Relaxed surfaces of TiBeC (P63/mmc)

Miller indices refer to the conventional cell with roughly a = 3.2 Å, c = 12.2 Å. A slab's termination, or an adsorbate's site, needn't be the most stable one. Unless it was free, the lattice is the bulk crystal's, which may come from another functional.

A (0001) slab with Cl added as an adsorbate (Be16C16ClTi16), relaxed in r2SCAN with the first 24 atoms held:
49
Lattice="6.1102 0 0 -3.0551 5.2916 0 0 0 25.9265" pbc="T T F"
Be 1.528 0.882 5.945
Be 4.583 0.882 5.945
Be 0 3.528 5.945
Be 3.055 3.528 5.945
C 0 1.764 6.378
C 3.055 1.764 6.378
C -1.528 4.41 6.378
C 1.528 4.41 6.378
Ti 0 0 7.664
Ti 3.055 0 7.664
Ti -1.528 2.646 7.664
Ti 1.528 2.646 7.664
C 1.528 0.882 9.31
C 4.583 0.882 9.31
Be 0 1.764 9.336
Be 3.055 1.764 9.336
C 0 3.528 9.31
C 3.055 3.528 9.31
Be -1.528 4.41 9.336
Be 1.528 4.41 9.336
Ti 0 0 10.921
Ti 3.055 0 10.921
Ti -1.528 2.646 10.921
Ti 1.528 2.646 10.921
C 1.528 0.882 12.531
C 4.582 0.882 12.531
Be 0 1.764 12.509
Be 3.055 1.764 12.51
C 0 3.528 12.531
C 3.055 3.528 12.534
Be -1.527 4.41 12.51
Be 1.527 4.41 12.51
Ti 0 0.004 14.13
Ti 3.055 0 14.134
Ti -1.524 2.644 14.13
Ti 1.524 2.644 14.13
C 0 1.764 15.731
C 3.055 1.764 15.738
Be 3.055 3.528 15.736
C -1.528 4.409 15.738
C 1.528 4.409 15.738
Be 1.52 0.886 15.762
Be 4.59 0.886 15.762
Be 0 3.519 15.762
Ti 3.055 0 17.251
Ti 1.564 2.667 17.303
Ti 4.546 2.667 17.303
Ti 3.055 5.249 17.303
Cl 0 1.764 19.027

A (0001) slab with Cl added as an adsorbate (Be16C16ClTi16), relaxed in r2SCAN with the first 24 atoms held:
49
Lattice="6.1102 0 0 -3.0551 5.2916 0 0 0 25.9265" pbc="T T F"
Be 1.528 0.882 5.945
Be 4.583 0.882 5.945
Be 0 3.528 5.945
Be 3.055 3.528 5.945
C 0 1.764 6.378
C 3.055 1.764 6.378
C -1.528 4.41 6.378
C 1.528 4.41 6.378
Ti 0 0 7.664
Ti 3.055 0 7.664
Ti -1.528 2.646 7.664
Ti 1.528 2.646 7.664
C 1.528 0.882 9.31
C 4.583 0.882 9.31
Be 0 1.764 9.336
Be 3.055 1.764 9.336
C 0 3.528 9.31
C 3.055 3.528 9.31
Be -1.528 4.41 9.336
Be 1.528 4.41 9.336
Ti 0 0 10.921
Ti 3.055 0 10.921
Ti -1.528 2.646 10.921
Ti 1.528 2.646 10.921
C 1.528 0.882 12.526
C 4.583 0.882 12.525
Be 0 1.764 12.514
Be 3.055 1.764 12.514
C 0 3.528 12.525
C 3.055 3.528 12.525
Be -1.528 4.41 12.514
Be 1.528 4.41 12.514
Ti 0 0 14.132
Ti 3.055 0 14.132
Ti -1.528 2.646 14.127
Ti 1.528 2.646 14.132
Be 4.583 0.878 15.739
Be 0.003 3.529 15.739
Be 3.052 3.529 15.739
Be 1.528 0.882 15.757
C -0.001 1.765 15.783
C 3.056 1.765 15.783
C -1.528 4.408 15.783
C 1.528 4.41 15.756
Ti -1.528 2.646 17.244
Ti 1.528 2.689 17.305
Ti 0.038 5.27 17.305
Ti 3.017 5.27 17.305
Cl 1.528 0.882 19.037

A (0001) slab with OH added as an adsorbate (Be16C16HOTi16), relaxed in r2SCAN with the first 24 atoms held:
50
Lattice="6.1102 0 0 -3.0551 5.2916 0 0 0 25.9265" pbc="T T F"
Be 1.528 0.882 5.945
Be 4.583 0.882 5.945
Be 0 3.528 5.945
Be 3.055 3.528 5.945
C 0 1.764 6.378
C 3.055 1.764 6.378
C -1.528 4.41 6.378
C 1.528 4.41 6.378
Ti 0 0 7.664
Ti 3.055 0 7.664
Ti -1.528 2.646 7.664
Ti 1.528 2.646 7.664
C 1.528 0.882 9.31
C 4.583 0.882 9.31
Be 0 1.764 9.336
Be 3.055 1.764 9.336
C 0 3.528 9.31
C 3.055 3.528 9.31
Be -1.528 4.41 9.336
Be 1.528 4.41 9.336
Ti 0 0 10.921
Ti 3.055 0 10.921
Ti -1.528 2.646 10.921
Ti 1.528 2.646 10.921
C 1.528 0.882 12.53
C 4.583 0.882 12.536
Be 0 1.764 12.509
Be 3.055 1.764 12.509
C 0 3.528 12.53
C 3.055 3.528 12.53
Be -1.528 4.41 12.511
Be 1.528 4.41 12.509
Ti 3.06 0.003 14.132
Ti 6.106 0.003 14.132
Ti 1.528 2.646 14.129
Ti 4.583 2.641 14.133
Be 1.528 0.874 15.746
C 0.003 1.765 15.742
C 3.053 1.765 15.742
Be -0.007 3.532 15.746
Be 3.062 3.532 15.746
C -1.527 4.41 15.713
C 1.528 4.407 15.742
Be 4.583 0.882 15.782
Ti 1.527 2.646 17.225
Ti -1.527 2.676 17.317
Ti -3.029 5.277 17.317
Ti -0.026 5.277 17.317
O -1.528 4.41 18.534
H -1.528 4.41 19.496

A (0001) slab with OH added as an adsorbate (Be16C16HOTi16), relaxed in r2SCAN with the first 24 atoms held:
50
Lattice="6.1102 0 0 -3.0551 5.2916 0 0 0 25.9265" pbc="T T F"
Be 1.528 0.882 5.945
Be 4.583 0.882 5.945
Be 0 3.528 5.945
Be 3.055 3.528 5.945
C 0 1.764 6.378
C 3.055 1.764 6.378
C -1.528 4.41 6.378
C 1.528 4.41 6.378
Ti 0 0 7.664
Ti 3.055 0 7.664
Ti -1.528 2.646 7.664
Ti 1.528 2.646 7.664
C 1.528 0.882 9.31
C 4.583 0.882 9.31
Be 0 1.764 9.336
Be 3.055 1.764 9.336
C 0 3.528 9.31
C 3.055 3.528 9.31
Be -1.528 4.41 9.336
Be 1.528 4.41 9.336
Ti 0 0 10.921
Ti 3.055 0 10.921
Ti -1.528 2.646 10.921
Ti 1.528 2.646 10.921
C 1.527 0.882 12.525
C 4.583 0.882 12.523
Be 0 1.764 12.514
Be 3.055 1.764 12.514
C 0 3.528 12.525
C 3.055 3.528 12.525
Be -1.528 4.41 12.512
Be 1.527 4.41 12.514
Ti 1.527 2.647 14.133
Ti -1.528 2.653 14.13
Ti -3.05 5.289 14.13
Ti -0.006 5.289 14.13
Be 4.582 0.883 15.709
Be 1.527 0.874 15.75
C 0 1.765 15.774
C 3.055 1.765 15.774
Be -0.008 3.534 15.75
Be 3.062 3.533 15.752
C -1.528 4.411 15.78
C 1.527 4.411 15.774
Ti 1.526 2.646 17.235
Ti 3.073 0.012 17.313
Ti 6.092 0.014 17.313
Ti 4.583 2.626 17.312
O 4.579 0.881 18.544
H 4.58 0.883 19.506
